Relaxed point defects in Ba4CuAsS3 (P63/mmc)

Each is one defect in a periodic cell, named by the atoms that it adds and removes. Nearby atoms may have rearranged, and its site needn't be the most stable one. Unless it was free, the lattice is the bulk crystal's, which may come from another functional.

One S vacancy (As14Ba56Cu14S41, net moment 1 μB), relaxed in r2SCAN:
125
Lattice="-11.1573 3.865 0 -8.9258 -7.73 0 -2.2315 -3.865 31.6823" pbc="T T T"
S -20.071 -3.859 0.027
S -15.632 -3.857 0.027
S -11.158 -3.861 0.006
S -6.695 -3.879 0.027
S -13.385 -0.001 0.006
S -8.929 -0.002 0.006
S -4.463 0 0.008
Ba -8.991 -5.116 1.816
Ba -15.555 -1.251 1.815
Ba -8.926 2.501 1.815
Ba -13.395 -5.158 1.88
Ba -11.157 -1.288 1.889
Ba -6.687 -1.291 1.88
Ba -2.233 -1.281 1.88
S -11.122 -6.44 3.768
S -13.425 -2.575 3.764
S -8.909 -2.609 3.764
S -4.479 -2.608 3.768
S -11.138 1.319 3.764
S -6.713 1.318 3.768
Ba -11.158 -3.861 5.64
Ba -13.386 -0.002 5.64
Ba -8.929 -0.002 5.64
Ba -4.463 0 5.633
Ba -8.988 -7.766 5.711
Ba -15.558 -3.901 5.71
Ba -6.695 -3.793 5.711
Cu -15.623 -6.451 7.918
Cu -11.165 -6.434 7.918
As -17.852 -5.154 7.901
As -13.388 -5.156 7.916
As -8.927 -5.153 7.901
Cu -17.852 -2.576 7.869
Cu -13.38 -2.568 7.92
Cu -8.939 -2.573 7.92
Cu -4.453 -2.573 7.918
As -15.62 -1.288 7.901
As -11.158 -1.288 7.922
As -6.693 -1.285 7.917
As -2.235 -1.288 7.916
Cu -11.155 1.276 7.92
Ba -8.924 -7.729 10.201
Ba -15.622 -3.864 10.201
Ba -11.157 -3.865 10.204
Ba -6.695 -3.867 10.201
Ba -13.389 0 10.204
Ba -8.927 0.001 10.204
Ba -4.463 0 10.207
S -15.62 -6.44 12.066
S -11.156 -6.442 12.066
S -6.694 -6.442 12.065
S -13.389 -2.578 12.066
S -8.924 -2.577 12.066
S -4.464 -2.578 12.066
S -11.158 1.289 12.066
Ba -17.852 -5.153 13.966
Ba -13.389 -5.153 13.966
Ba -8.926 -5.153 13.966
Ba -15.62 -1.289 13.966
Ba -11.157 -1.288 13.965
Ba -6.694 -1.288 13.966
Ba -2.231 -1.288 13.966
S -13.389 -7.73 15.838
S -8.926 -7.73 15.838
S -15.62 -3.865 15.838
S -11.157 -3.865 15.838
S -6.694 -3.865 15.838
S -13.389 0 15.838
S -8.926 0 15.838
Ba -20.083 -6.442 17.73
Ba -15.62 -6.442 17.73
Ba -11.157 -6.442 17.73
Ba -6.694 -6.442 17.73
Ba -13.389 -2.577 17.73
Ba -8.926 -2.577 17.73
Ba -4.463 -2.577 17.73
S -11.157 -9.018 19.609
S -17.852 -5.153 19.609
S -13.389 -5.153 19.609
S -8.926 -5.153 19.609
S -15.62 -1.288 19.609
S -11.157 -1.288 19.609
S -6.694 -1.288 19.609
Ba -17.851 -7.73 21.493
Ba -13.388 -7.73 21.493
Ba -8.926 -7.73 21.493
Ba -15.62 -3.865 21.493
Ba -11.157 -3.865 21.493
Ba -6.694 -3.865 21.493
Ba -13.388 0 21.493
Cu -11.157 -9.019 23.765
As -20.083 -6.442 23.763
As -15.62 -6.442 23.764
As -11.157 -6.442 23.764
As -6.694 -6.442 23.763
Cu -17.851 -5.154 23.765
Cu -13.388 -5.154 23.765
Cu -8.926 -5.154 23.765
Cu -4.462 -5.154 23.765
As -13.388 -2.577 23.764
As -8.926 -2.577 23.763
As -4.462 -2.577 23.763
Cu -11.157 -1.288 23.765
Cu -6.694 -1.288 23.765
Ba -17.852 -7.73 26.033
Ba -13.388 -7.73 26.032
Ba -8.925 -7.73 26.033
Ba -15.62 -3.865 26.032
Ba -11.157 -3.865 26.032
Ba -6.694 -3.865 26.031
Ba -13.389 0 26.033
S -15.619 -9.019 27.92
S -11.158 -9.019 27.922
S -17.852 -5.153 27.922
S -13.389 -5.153 27.922
S -8.926 -5.152 27.92
S -4.464 -5.154 27.92
S -11.157 -1.289 27.922
Ba -13.392 -10.313 29.788
Ba -20.083 -6.442 29.789
Ba -15.621 -6.445 29.783
Ba -11.154 -6.441 29.783
Ba -6.698 -6.435 29.787
Ba -13.391 -2.574 29.783
Ba -8.918 -2.577 29.787
